Relaxed point defects in MgIn4ON4 (Pmc21)

Each is one defect in a periodic cell, named by the atoms that it adds and removes. Nearby atoms may have rearranged, and its site needn't be the most stable one. Unless it was free, the lattice is the bulk crystal's, which may come from another functional.

One O vacancy (In64Mg16N64O15, charge +2), relaxed in r2SCAN+rVV10:
159
Lattice="-7.0049 0 5.6076 7.0049 0 5.6076 0 30.1519 0" pbc="T T T"
Mg 0.024 1.751 0.073
In -0.011 26.374 0.076
N 1.752 4.744 2.106
N -1.788 4.757 2.088
N 0.002 7.846 2.081
N -1.752 10.951 2.081
N 1.751 10.952 2.081
N 0 14.055 2.087
N -1.751 17.163 2.099
N 1.751 17.157 2.098
N 0.004 20.266 2.114
N -1.742 23.356 2.143
O 0.047 1.662 2.187
N 1.752 23.397 2.157
N 0.006 26.538 2.206
O -1.79 29.272 2.218
In -1.757 6.842 2.746
In 0 9.912 2.733
In -1.751 13.002 2.739
In 1.751 13.003 2.739
In -0.002 16.096 2.747
In -0.036 3.845 2.794
In 1.752 6.835 2.76
In -1.75 19.195 2.761
In 1.751 19.188 2.761
In 0.012 22.287 2.786
In -1.748 25.365 2.814
In 1.752 25.433 2.815
Mg -3.493 28.396 2.82
In -3.511 3.803 2.87
Mg -1.751 0.971 2.961
Mg -0.431 28.23 3.147
Mg 1.751 1.433 3.185
O -5.253 0.937 4.917
N 0.015 3.618 4.906
N 3.488 3.619 4.906
N -5.253 6.783 4.886
N -1.745 6.773 4.893
N 1.752 6.765 4.907
N 5.249 6.773 4.894
N -3.501 9.882 4.887
N 0.002 9.882 4.883
N 3.501 9.883 4.883
N -5.254 12.989 4.89
N -1.751 12.988 4.89
N 1.751 12.991 4.89
N 5.253 12.988 4.89
N -3.503 16.095 4.898
N -0.002 16.096 4.898
N 3.503 16.096 4.898
N -5.254 19.199 4.911
N -1.753 19.202 4.912
N 1.751 19.199 4.911
N 5.254 19.202 4.912
N -3.509 22.309 4.935
N 0.002 22.302 4.937
N 3.502 22.302 4.937
O -3.45 28.43 4.907
O -1.77 0.9 5.012
O 5.273 0.901 5.012
N -3.497 3.658 4.99
N -5.252 25.429 4.997
N -1.743 25.409 4.97
N 1.752 25.409 4.965
N 5.247 25.409 4.97
Mg -5.253 29.185 5.04
O 1.752 0.897 5.082
O -0.027 28.444 5.082
O 3.53 28.443 5.082
In -1.724 4.732 5.541
In 1.752 4.715 5.544
In 5.228 4.732 5.541
In -3.5 7.846 5.536
In 0.002 7.85 5.539
In 3.501 7.85 5.539
In -5.254 10.946 5.538
In -1.749 10.946 5.538
In 1.751 10.948 5.537
In 5.252 10.946 5.538
In -3.502 14.043 5.544
In -0.001 14.044 5.545
In 3.503 14.044 5.545
In -5.253 4.755 5.558
In -5.254 17.137 5.555
In -1.753 17.139 5.556
In 1.751 17.137 5.555
In 5.254 17.139 5.556
In -3.505 20.232 5.572
In 0 20.228 5.575
In 3.502 20.228 5.575
In -5.253 23.327 5.616
In -1.752 23.308 5.602
In 1.752 23.314 5.607
In 5.256 23.308 5.602
Mg -3.525 1.751 5.681
Mg -0.05 1.76 5.721
Mg 3.554 1.761 5.72
In 0.008 26.317 5.739
In 3.496 26.317 5.739
In -3.489 26.373 5.685
Mg 1.751 29.22 5.803
Mg -1.789 29.253 5.794
Mg 5.292 29.253 5.795
N 1.752 4.73 7.704
N -1.713 4.757 7.696
N -3.503 7.846 7.689
N 0.005 7.854 7.689
N 3.498 7.854 7.689
N -1.75 10.951 7.688
N 1.751 10.956 7.688
N -3.502 14.055 7.695
N -0.002 14.056 7.695
N 3.504 14.056 7.695
N -1.752 17.163 7.707
N 1.751 17.16 7.706
N -3.507 20.266 7.722
N -0.001 20.265 7.724
N 3.502 20.265 7.725
O -3.546 1.663 7.795
O -0.024 1.719 7.772
O 3.528 1.719 7.771
N -1.759 23.355 7.75
N 1.752 23.376 7.757
N -3.505 26.537 7.814
N -0.008 26.471 7.842
N 3.513 26.47 7.842
O -1.711 29.272 7.825
O 1.752 29.253 7.911
In 1.752 6.822 8.344
In -3.503 9.912 8.34
In 0.003 9.914 8.345
In 3.5 9.914 8.345
In -1.752 13.002 8.347
In 1.751 13.006 8.346
In -3.465 3.845 8.401
In -1.744 6.842 8.354
In -3.502 16.096 8.354
In -0.002 16.098 8.354
In 3.503 16.098 8.354
In -1.754 19.195 8.369
In 1.751 19.19 8.368
In -3.513 22.287 8.394
In 0.005 22.288 8.391
In 3.499 22.288 8.391
In -1.751 25.365 8.422
Mg -0.008 28.397 8.426
Mg 1.752 1.031 8.457
In 0.01 3.803 8.477
In 1.752 25.397 8.45
Mg -1.75 0.972 8.57
Mg -3.071 28.23 8.755
N -0.001 9.882 10.495
N -0.001 16.095 10.505
N 0.007 22.309 10.543
O -0.052 28.43 10.513
N -0.004 3.657 10.597
In -0.001 7.846 11.143
In -0.001 14.043 11.152
In 0.002 20.232 11.179

One O vacancy (In64Mg16N64O15, charge +1, atomic moments summing to 0.3 μB), relaxed in r2SCAN+rVV10:
159
Lattice="-7.0049 0 5.6076 7.0049 0 5.6076 0 30.1519 0" pbc="T T T"
Mg 0.015 1.746 0.054
In -0.007 26.385 0.076
N -1.762 4.745 2.11
N 1.752 4.743 2.114
N 0.002 7.846 2.097
N -1.751 10.952 2.095
N 1.751 10.953 2.095
N 0 14.057 2.099
N -1.75 17.165 2.107
N 1.751 17.162 2.106
N 0.003 20.27 2.123
N -1.746 23.362 2.147
O 0.026 1.674 2.164
N 1.751 23.394 2.154
N -0.004 26.519 2.202
O -1.785 29.256 2.188
In 0 9.903 2.747
In -0.01 3.796 2.826
In 3.513 3.796 2.826
In -1.751 6.819 2.761
In 1.752 6.816 2.768
In -1.751 13.001 2.75
In 1.751 13.002 2.75
In 0 16.101 2.755
In -1.749 19.204 2.769
In 1.751 19.199 2.768
In 0.008 22.304 2.789
In -1.754 25.397 2.809
In 1.752 25.445 2.808
Mg -3.5 28.401 2.825
Mg -1.758 0.951 2.925
In -3.504 3.784 2.855
Mg 1.752 1.108 3.027
Mg -0.256 28.326 3.03
Mg 3.759 28.325 3.03
O -5.253 0.939 4.905
N 0.003 3.648 4.943
N 3.501 3.648 4.943
N -5.253 6.782 4.905
N -1.75 6.779 4.91
N 1.752 6.773 4.917
N 5.253 6.778 4.911
N -3.502 9.884 4.9
N 0.001 9.884 4.898
N 3.502 9.884 4.898
N -5.254 12.99 4.902
N -1.751 12.99 4.902
N 1.751 12.991 4.902
N 5.254 12.99 4.902
N -3.502 16.096 4.907
N -0.001 16.096 4.907
N 3.503 16.096 4.907
N -5.253 19.2 4.92
N -1.752 19.202 4.92
N 1.751 19.2 4.92
N 5.255 19.202 4.92
N -3.507 22.308 4.94
N 0.001 22.305 4.941
N 3.502 22.305 4.941
O -3.468 28.436 4.91
O -1.765 0.908 4.979
O 1.752 0.91 5.022
O 5.268 0.908 4.98
N -3.501 3.659 4.977
N -5.253 25.427 4.981
N -1.751 25.407 4.966
N 1.752 25.409 4.961
N 5.254 25.407 4.966
O -0.026 28.444 5.033
O 3.529 28.444 5.033
Mg -5.253 29.204 5.263
In 1.751 10.944 5.55
In -5.253 4.736 5.566
In -1.742 4.727 5.561
In 1.752 4.716 5.56
In 5.245 4.727 5.561
In -3.503 7.841 5.551
In 0.001 7.842 5.552
In 3.502 7.842 5.552
In -5.253 10.944 5.55
In -1.75 10.944 5.55
In 5.253 10.944 5.55
In -3.502 14.046 5.555
In 0 14.046 5.555
In 3.503 14.046 5.555
In -5.254 17.144 5.563
In -1.752 17.146 5.563
In 1.751 17.144 5.564
In 5.254 17.146 5.563
In -3.504 20.244 5.579
In 0.001 20.241 5.579
In 3.502 20.242 5.579
In -5.253 23.342 5.612
In -1.753 23.327 5.606
In 1.752 23.332 5.609
In 5.256 23.327 5.606
Mg -3.516 1.747 5.662
Mg -0.027 1.755 5.678
Mg 3.53 1.755 5.679
In 0.002 26.349 5.707
In 3.501 26.349 5.707
In -3.494 26.385 5.684
Mg 1.752 29.223 5.742
Mg -1.777 29.248 5.753
Mg 5.28 29.248 5.753
O -0.015 1.713 7.75
O 3.519 1.714 7.75
N -1.739 4.745 7.718
N 1.752 4.736 7.72
N -3.504 7.846 7.705
N 0.001 7.848 7.705
N 3.502 7.848 7.705
N -1.751 10.952 7.702
N 1.751 10.953 7.702
N -3.502 14.057 7.707
N 0 14.058 7.706
N 3.503 14.057 7.706
N -1.752 17.165 7.715
N 1.751 17.163 7.715
N -3.505 20.27 7.73
N 0 20.266 7.73
N 3.503 20.266 7.73
O -3.527 1.674 7.772
N -1.755 23.362 7.755
N 1.752 23.372 7.76
N -3.497 26.519 7.81
N -0.002 26.475 7.818
N 3.505 26.475 7.818
O 1.752 29.244 7.833
O -1.717 29.256 7.795
Mg 1.752 0.985 8.448
In -1.75 6.819 8.369
In 1.751 6.812 8.363
In -3.503 9.903 8.354
In 0.001 9.904 8.357
In 3.502 9.904 8.356
In -1.751 13.001 8.358
In 1.751 13.003 8.357
In -3.502 16.101 8.363
In -0.001 16.102 8.363
In 3.503 16.102 8.363
In -1.753 19.204 8.376
In 1.751 19.201 8.377
In -3.51 22.304 8.396
In 0.002 22.301 8.395
In 3.501 22.301 8.395
In -1.748 25.397 8.417
In 1.752 25.414 8.431
Mg -0.002 28.401 8.432
Mg -1.743 0.95 8.533
In 0.003 3.784 8.462
N 0 9.885 10.508
N 0 16.096 10.514
N 0.005 22.308 10.548
O -0.034 28.436 10.518
N 0 3.659 10.584
In 0.001 7.841 11.158
In 0 14.045 11.162
In 0.002 20.244 11.186

One N vacancy (In64Mg16N63O16, charge +1), loosely relaxed in r2SCAN+rVV10:
159
Lattice="-7.0049 0 5.6076 7.0049 0 5.6076 0 30.1519 0" pbc="T T T"
Mg 0 1.73 0.038
In 0 26.361 0.214
O 0 1.659 2.141
N -1.751 4.721 2.109
N 1.752 4.722 2.109
N 0 7.836 2.108
N -1.751 10.95 2.112
N 1.751 10.95 2.112
N 0 14.064 2.113
N -1.752 17.174 2.114
N 1.753 17.174 2.114
N 0.001 20.275 2.113
N -1.732 23.385 2.137
N 1.734 23.385 2.137
O -1.73 29.2 2.185
O 1.731 29.2 2.185
In -1.732 25.429 2.748
In 1.732 25.43 2.748
In -3.505 3.756 2.829
In 0 3.754 2.831
In 3.505 3.757 2.829
In -1.751 6.794 2.766
In 1.751 6.794 2.766
In 0 9.891 2.763
In -1.751 12.999 2.764
In 1.751 12.999 2.764
In 0 16.108 2.765
In -1.753 19.212 2.765
In 1.754 19.212 2.765
In 0.001 22.295 2.792
Mg -1.766 0.943 2.893
Mg 1.767 0.942 2.894
Mg -3.508 28.416 2.884
Mg 3.508 28.416 2.884
Mg 0 28.608 2.953
O -1.748 0.887 4.946
O 1.748 0.887 4.946
N -5.254 6.767 4.917
N -1.752 6.768 4.916
N 1.752 6.768 4.916
N 5.253 6.767 4.917
N -3.503 9.88 4.916
N 0 9.879 4.915
N 3.503 9.88 4.916
N -5.254 12.992 4.917
N -1.751 12.992 4.917
N 1.751 12.992 4.917
N 5.254 12.992 4.917
N -3.502 16.103 4.918
N 0 16.105 4.918
N 3.502 16.103 4.918
N -5.248 19.216 4.92
N -1.751 19.214 4.918
N 1.752 19.214 4.918
N 5.249 19.215 4.92
N -3.494 22.33 4.928
N 0.001 22.319 4.943
N 3.496 22.33 4.928
N -1.716 25.447 4.897
N 1.717 25.447 4.896
O -5.259 0.881 4.957
O 5.26 0.881 4.957
N -3.503 3.639 4.95
N 0 3.644 4.951
N 3.503 3.639 4.95
N -5.263 25.434 5.008
N 5.264 25.434 5.008
O -3.498 28.444 4.978
O 0 28.438 4.965
O 3.499 28.444 4.978
Mg -3.503 1.731 5.64
Mg 0 1.737 5.642
Mg 3.503 1.731 5.64
In -5.254 4.708 5.557
In -1.752 4.709 5.557
In 1.752 4.709 5.557
In 5.254 4.708 5.557
In -3.503 7.83 5.561
In 0 7.829 5.56
In 3.502 7.83 5.561
In -5.254 10.94 5.566
In -1.751 10.939 5.566
In 1.751 10.939 5.566
In 5.254 10.94 5.566
In -3.503 14.047 5.567
In 0 14.048 5.568
In 3.502 14.047 5.567
In -5.252 17.154 5.569
In -1.752 17.154 5.57
In 1.752 17.154 5.57
In 5.252 17.154 5.569
In 0.001 20.25 5.58
In -3.498 20.26 5.573
In 3.499 20.26 5.573
In -5.256 23.333 5.592
In 5.257 23.333 5.592
In -1.746 23.365 5.586
In 1.747 23.365 5.586
In -3.475 26.396 5.663
In 0.001 26.398 5.723
In 3.476 26.395 5.663
Mg -5.25 29.22 5.719
Mg -1.756 29.236 5.736
Mg 1.757 29.236 5.737
Mg 5.251 29.219 5.719
O -3.498 1.668 7.737
O 0 1.674 7.739
O 3.499 1.668 7.737
N -1.75 4.725 7.716
N 1.75 4.725 7.716
N -3.503 7.838 7.715
N 0 7.838 7.715
N 3.503 7.837 7.715
N -1.751 10.951 7.72
N 1.751 10.951 7.72
N -3.502 14.062 7.721
N 0 14.066 7.721
N 3.502 14.062 7.721
N -1.753 17.179 7.723
N 1.753 17.179 7.723
N -3.505 20.296 7.726
N 0.001 20.286 7.731
N 3.506 20.296 7.726
N -1.753 23.416 7.741
N 1.754 23.416 7.741
N -3.516 26.489 7.797
N 0 26.502 7.822
N 3.517 26.489 7.796
O -1.748 29.215 7.795
O 1.748 29.215 7.795
In 0 3.754 8.438
In -1.751 6.795 8.373
In 1.751 6.795 8.373
In -3.503 9.892 8.37
In 0 9.892 8.37
In 3.503 9.892 8.37
In -1.751 12.999 8.371
In 1.75 12.999 8.371
In -3.502 16.105 8.372
In 0 16.111 8.372
In 3.502 16.105 8.372
In -1.754 19.218 8.375
In 1.755 19.218 8.375
In -3.497 22.332 8.382
In 0.001 22.328 8.367
In 3.498 22.333 8.381
Mg -1.746 0.924 8.504
Mg 1.747 0.924 8.504
In -1.744 25.448 8.452
In 1.745 25.448 8.452
Mg 0 28.411 8.516
N 0 9.88 10.523
N 0 16.107 10.526
N 0.001 22.316 10.522
N 0 3.639 10.561
O 0 28.386 10.656
In 0 7.829 11.168
In 0 14.049 11.175
In 0.001 20.251 11.175

One Mg vacancy (In64Mg15N64O16, charge -2), relaxed in r2SCAN+rVV10:
159
Lattice="-7.0049 0 5.6076 7.0049 0 5.6076 0 30.1519 0" pbc="T T T"
In 0.005 7.814 0.015
In 0 14.045 0.019
O -1.728 29.247 2.026
O 0.016 1.715 2.101
N 1.752 4.75 2.142
N 0.004 20.259 2.144
N -1.749 23.347 2.113
N 1.753 23.371 2.11
N -0.017 26.486 2.097
N -1.775 4.741 2.157
N 0.001 7.842 2.171
N -1.752 10.946 2.175
N 1.752 10.949 2.175
N 0 14.053 2.172
N -1.75 17.159 2.164
N 1.752 17.153 2.163
In -1.756 25.453 2.731
In 1.753 25.488 2.697
O 1.752 29.192 2.665
Mg -1.736 0.887 2.825
In -0.005 3.728 2.82
In 3.509 3.728 2.819
In -1.754 6.772 2.826
In 1.752 6.771 2.829
In -3.504 9.878 2.827
In 0 9.878 2.824
In 3.503 9.878 2.824
In -1.751 12.991 2.824
In 1.752 12.994 2.824
In -3.5 16.108 2.817
In 0 16.108 2.818
In 3.504 16.108 2.817
In -1.749 19.226 2.801
In 1.753 19.22 2.8
In 0.007 22.342 2.773
Mg -0.013 28.414 2.827
Mg 3.516 28.413 2.828
Mg 1.752 0.914 2.901
In -3.508 3.693 2.891
O -5.253 1.231 4.696
O -3.165 28.331 4.66
O -1.736 0.953 4.874
O 5.241 0.954 4.875
N 0.003 3.694 4.946
N 3.501 3.694 4.946
N -3.514 22.299 4.924
N 0.004 22.295 4.927
N 3.502 22.295 4.927
N -5.252 25.441 4.9
N -1.765 25.374 4.884
N 1.753 25.401 4.856
N 5.271 25.374 4.884
O -0.017 28.427 4.932
O 3.521 28.427 4.931
O 1.752 1.017 4.968
N -3.472 3.69 5.012
N -5.253 6.779 4.968
N -1.747 6.801 4.975
N 1.752 6.785 4.982
N 5.25 6.801 4.975
N -3.503 9.884 4.98
N 0.003 9.89 4.977
N 3.501 9.89 4.977
N -5.253 12.988 4.978
N -1.751 12.985 4.978
N 1.752 12.991 4.977
N 5.254 12.985 4.978
N -3.5 16.089 4.971
N -0.001 16.09 4.971
N 3.505 16.09 4.971
N -5.252 19.189 4.955
N -1.753 19.197 4.956
N 1.753 19.189 4.954
N 5.258 19.197 4.956
Mg 1.752 29.244 5.49
Mg -6.949 1.673 5.566
Mg -3.559 1.674 5.567
Mg -0.017 1.753 5.613
Mg 3.52 1.753 5.614
In -5.253 4.675 5.593
In -1.729 4.71 5.606
In 1.752 4.684 5.601
In 5.233 4.709 5.607
In -3.507 7.814 5.623
In 0.004 7.825 5.625
In 3.5 7.825 5.625
In -5.253 10.934 5.629
In -1.751 10.93 5.628
In 1.752 10.937 5.629
In 5.255 10.93 5.628
In -3.501 14.045 5.626
In -0.001 14.046 5.626
In 3.505 14.046 5.626
In -5.253 17.158 5.617
In -1.751 17.164 5.617
In 1.752 17.158 5.617
In 5.255 17.163 5.617
In -3.507 20.278 5.598
In 0.003 20.272 5.597
In 3.502 20.273 5.597
In -5.252 23.412 5.567
In -1.757 23.371 5.571
In 1.753 23.386 5.568
In 5.263 23.372 5.572
In -0.013 26.396 5.568
In 3.519 26.395 5.568
In -3.497 26.512 5.565
Mg -1.734 29.246 5.601
Mg 5.237 29.246 5.6
O -1.773 29.247 7.634
O 1.752 29.22 7.585
O -3.518 1.715 7.708
O -0.039 1.717 7.679
O 3.542 1.717 7.68
N 0.003 20.254 7.75
N 3.502 20.254 7.75
N -1.75 23.347 7.721
N 1.753 23.36 7.72
N 0.005 26.446 7.679
N 3.5 26.446 7.679
N -3.482 26.486 7.705
N -1.726 4.741 7.764
N 1.752 4.715 7.766
N -3.502 7.842 7.779
N 0.005 7.843 7.78
N 3.499 7.843 7.779
N -1.749 10.947 7.783
N 1.752 10.951 7.783
N -3.501 14.053 7.78
N -0.001 14.054 7.78
N 3.504 14.053 7.78
N -1.751 17.158 7.771
N 1.752 17.153 7.77
N -3.503 20.259 7.751
In -1.743 25.453 8.339
In 1.753 25.463 8.347
Mg -0.013 28.403 8.318
Mg 3.518 28.403 8.317
Mg -1.765 0.887 8.432
Mg 1.752 0.87 8.392
In -1.747 6.771 8.434
In 1.752 6.756 8.425
In 0.003 9.878 8.435
In -1.75 12.991 8.432
In 1.752 12.995 8.432
In 0 16.108 8.425
In -1.751 19.226 8.409
In 1.753 19.219 8.409
In -3.507 22.342 8.38
In 0.003 22.335 8.378
In 3.502 22.335 8.378
In 0.006 3.693 8.498
O -0.336 28.331 10.267
N 0.014 22.299 10.532
N -0.03 3.69 10.619
N 0.002 9.884 10.588
N 0 16.089 10.579
In 0.007 20.278 11.206
In -0.002 26.513 11.172

One In vacancy (In63Mg16N64O16, charge -1, atomic moments summing to 1.3 μB), loosely relaxed in r2SCAN+rVV10:
159
Lattice="-7.0049 0 5.6076 7.0049 0 5.6076 0 30.1519 0" pbc="T T T"
In 0 7.817 0.003
In 0 14.047 0.001
O 0.001 1.688 2.12
N -1.749 4.727 2.147
N 1.75 4.727 2.148
N -1.753 17.162 2.149
N 1.753 17.162 2.149
N 0 20.259 2.14
N -1.753 23.33 2.11
N 1.753 23.33 2.111
O -1.757 29.242 2.074
O 1.758 29.242 2.074
N 0 7.838 2.158
N -1.751 10.946 2.158
N 1.752 10.946 2.158
N 0 14.056 2.155
N 0.001 26.468 2.365
In -1.799 25.411 2.675
In 1.801 25.412 2.675
Mg 0.001 28.463 2.749
Mg -1.761 0.906 2.844
Mg 1.762 0.906 2.844
In -1.749 6.775 2.811
In 1.75 6.775 2.812
In -3.501 9.881 2.809
In 0 9.883 2.809
In 3.502 9.881 2.809
In -1.751 12.996 2.806
In 1.751 12.996 2.806
In 0 16.112 2.802
In -1.756 19.222 2.79
In 1.757 19.223 2.789
In 0 22.323 2.786
In -3.505 3.734 2.858
In 0 3.721 2.851
In 3.506 3.734 2.858
O -1.741 0.924 4.902
O 1.742 0.924 4.903
O -5.192 0.966 4.927
O 5.193 0.966 4.927
N -5.25 19.193 4.945
N -1.751 19.202 4.943
N 1.752 19.201 4.943
N 5.25 19.193 4.945
N -3.501 22.304 4.926
N 0 22.319 4.941
N 3.502 22.304 4.927
N -5.219 25.361 4.918
N -1.768 25.418 4.851
N 1.769 25.418 4.851
N 5.222 25.362 4.919
O -3.494 28.461 4.867
O 0 28.473 4.862
O 3.495 28.461 4.867
N -3.49 3.671 4.981
N 0 3.657 4.979
N 3.491 3.671 4.981
N -5.256 6.765 4.968
N -1.748 6.78 4.963
N 1.748 6.78 4.963
N 5.257 6.765 4.968
N -3.503 9.875 4.963
N 0 9.884 4.962
N 3.504 9.875 4.963
N -5.253 12.984 4.96
N -1.751 12.985 4.96
N 1.751 12.985 4.96
N 5.254 12.984 4.96
N -3.5 16.092 4.955
N 0 16.095 4.956
N 3.501 16.092 4.955
In 0.001 26.404 5.548
Mg -3.48 1.728 5.634
Mg 0.001 1.715 5.628
Mg 3.481 1.728 5.634
In -5.256 4.68 5.596
In -1.744 4.705 5.598
In 1.745 4.705 5.598
In 5.257 4.68 5.596
In -3.504 7.815 5.61
In 0 7.828 5.61
In 3.505 7.815 5.61
In -5.253 10.934 5.612
In -1.753 10.934 5.611
In 1.753 10.934 5.611
In 5.254 10.934 5.612
In -3.502 14.047 5.608
In 0 14.048 5.608
In 3.502 14.047 5.608
In -5.252 17.157 5.604
In -1.751 17.163 5.602
In 1.751 17.163 5.602
In 5.252 17.157 5.603
In -3.503 20.272 5.592
In 0 20.274 5.586
In 3.503 20.272 5.592
In -5.282 23.353 5.57
In -1.76 23.392 5.576
In 1.761 23.392 5.576
In 5.282 23.355 5.569
In -3.514 26.421 5.601
In 3.516 26.42 5.6
Mg -5.293 29.214 5.59
Mg -1.754 29.228 5.628
Mg 1.755 29.228 5.628
Mg 5.294 29.213 5.59
O -3.49 1.708 7.734
O 0.001 1.693 7.736
O 3.491 1.708 7.734
N -3.496 20.267 7.744
N 0 20.263 7.736
N 3.496 20.267 7.745
N -1.746 23.399 7.729
N 1.746 23.399 7.728
N -3.464 26.486 7.726
N 0 26.527 7.659
N 3.465 26.486 7.726
O -1.774 29.248 7.666
O 1.775 29.248 7.666
N -1.747 4.733 7.758
N 1.748 4.733 7.758
N -3.502 7.834 7.766
N 0 7.84 7.766
N 3.503 7.834 7.766
N -1.752 10.946 7.766
N 1.753 10.946 7.766
N -3.502 14.054 7.762
N 0 14.053 7.762
N 3.503 14.054 7.762
N -1.75 17.161 7.756
N 1.751 17.161 7.756
In -1.749 6.779 8.425
In 1.75 6.779 8.425
In 0 9.885 8.418
In -1.751 12.995 8.414
In 1.752 12.995 8.414
In -3.501 16.108 8.409
In 0 16.108 8.408
In 3.502 16.109 8.409
In -1.748 19.22 8.399
In 1.748 19.22 8.399
In -3.486 22.337 8.38
In 0 22.334 8.361
In 3.486 22.337 8.38
In -1.693 25.492 8.403
In 1.693 25.492 8.401
Mg -3.503 28.416 8.378
Mg 0 28.436 8.426
Mg 3.504 28.416 8.378
Mg -1.747 0.884 8.496
Mg 1.748 0.884 8.496
In 0.001 3.725 8.464
O 0.001 28.82 10.361
N 0 22.267 10.511
N 0.001 3.634 10.589
N 0 9.877 10.571
N 0 16.092 10.563
Mg 0.001 1.66 11.207
In 0 20.255 11.202

One In vacancy (In63Mg16N64O16, charge -2, atomic moments summing to 0.7 μB), loosely relaxed in r2SCAN+rVV10:
159
Lattice="-7.0049 0 5.6076 7.0049 0 5.6076 0 30.1519 0" pbc="T T T"
In 0 7.811 0.021
In 0 14.054 0.013
O 0 1.685 2.13
N -1.752 17.161 2.15
N 1.753 17.161 2.15
N 0.001 20.258 2.126
N -1.753 23.325 2.072
N 1.755 23.325 2.072
O -1.755 29.243 2.058
O 1.755 29.243 2.058
N -1.749 4.721 2.169
N 1.749 4.721 2.169
N 0 7.834 2.176
N -1.752 10.943 2.175
N 1.752 10.943 2.175
N 0 14.054 2.168
N 0 26.474 2.364
In -1.804 25.417 2.621
In 1.805 25.417 2.621
Mg -1.765 0.886 2.848
Mg 1.765 0.886 2.848
In -1.749 6.765 2.829
In 1.749 6.765 2.829
In -3.502 9.878 2.826
In 0 9.881 2.826
In 3.502 9.878 2.826
In -1.751 13 2.82
In 1.752 13 2.819
In -3.502 16.121 2.807
In 0.001 16.122 2.807
In 3.504 16.12 2.806
In -1.756 19.239 2.781
In 1.758 19.239 2.781
In 0.001 22.343 2.755
Mg 0 28.455 2.75
In -3.506 3.719 2.877
In 0 3.701 2.868
In 3.506 3.719 2.877
N -1.746 25.418 4.802
N 1.747 25.418 4.802
O -3.489 28.468 4.837
O 3.489 28.468 4.837
O -1.741 0.927 4.905
O 1.741 0.927 4.905
O -5.182 0.971 4.935
O 5.183 0.971 4.935
N -5.252 19.195 4.938
N -1.751 19.199 4.935
N 1.752 19.199 4.935
N 5.254 19.195 4.938
N -3.501 22.304 4.901
N 0.001 22.318 4.911
N 3.503 22.304 4.901
N -5.282 25.429 4.947
N 5.282 25.429 4.947
O 0 28.491 4.853
N 0 3.65 4.997
N -3.488 3.669 5.001
N 3.488 3.669 5.001
N -5.256 6.757 4.989
N -1.747 6.775 4.981
N 1.747 6.775 4.982
N 5.257 6.757 4.988
N -3.503 9.869 4.981
N 0 9.879 4.98
N 3.504 9.869 4.981
N -5.253 12.981 4.975
N -1.752 12.981 4.975
N 1.752 12.981 4.975
N 5.254 12.981 4.975
N -3.501 16.091 4.961
N 0.001 16.09 4.961
N 3.502 16.091 4.961
In -5.276 23.417 5.519
In -1.761 23.406 5.547
In 1.762 23.406 5.547
In 5.278 23.417 5.519
In 0 26.393 5.535
Mg -3.474 1.713 5.645
Mg 0 1.693 5.637
Mg 3.474 1.713 5.645
In -5.258 4.663 5.617
In -1.743 4.694 5.619
In 1.743 4.694 5.619
In 5.258 4.664 5.617
In -3.504 7.808 5.628
In 0 7.822 5.629
In 3.505 7.808 5.628
In -5.253 10.933 5.627
In -1.753 10.934 5.627
In 1.754 10.934 5.627
In 5.253 10.933 5.627
In -3.502 14.055 5.619
In 0 14.054 5.619
In 3.503 14.055 5.62
In -5.253 17.172 5.604
In -1.75 17.175 5.602
In 1.752 17.175 5.602
In 5.254 17.172 5.604
In -3.503 20.292 5.576
In 0.001 20.291 5.57
In 3.505 20.293 5.576
In -3.518 26.379 5.55
In 3.519 26.379 5.551
Mg -5.283 29.187 5.573
Mg -1.758 29.207 5.616
Mg 1.758 29.207 5.616
Mg 5.283 29.187 5.573
N 0 26.517 7.642
O -3.487 1.71 7.745
O 0 1.693 7.747
O 3.487 1.71 7.745
N -3.494 20.265 7.729
N 0.001 20.262 7.722
N 3.496 20.264 7.729
N -1.745 23.398 7.697
N 1.746 23.398 7.697
N -3.45 26.482 7.681
N 3.451 26.482 7.681
O -1.776 29.252 7.651
O 1.776 29.252 7.651
N -1.746 4.728 7.779
N 1.747 4.728 7.779
N -3.502 7.83 7.785
N 0 7.836 7.786
N 3.503 7.83 7.785
N -1.753 10.943 7.783
N 1.753 10.943 7.782
N -3.502 14.054 7.774
N 0 14.052 7.774
N 3.503 14.054 7.774
N -1.749 17.16 7.757
N 1.751 17.16 7.756
In 0.001 22.351 8.343
In -1.749 6.77 8.444
In 1.75 6.77 8.444
In 0 9.884 8.434
In -1.752 13 8.427
In 1.752 13 8.427
In 0.001 16.118 8.414
In -1.747 19.236 8.391
In 1.749 19.236 8.391
In -3.487 22.353 8.357
In 3.488 22.353 8.356
In -1.697 25.494 8.433
In 1.697 25.494 8.434
Mg -3.504 28.391 8.354
Mg 0 28.415 8.409
Mg 3.504 28.391 8.355
Mg -1.745 0.861 8.51
Mg 1.745 0.861 8.509
In 0 3.708 8.483
O 0 28.893 10.326
N 0.001 22.283 10.492
N 0 3.62 10.609
N 0 9.872 10.588
N 0.001 16.089 10.569
Mg 0 1.621 11.211
In 0.001 20.286 11.188
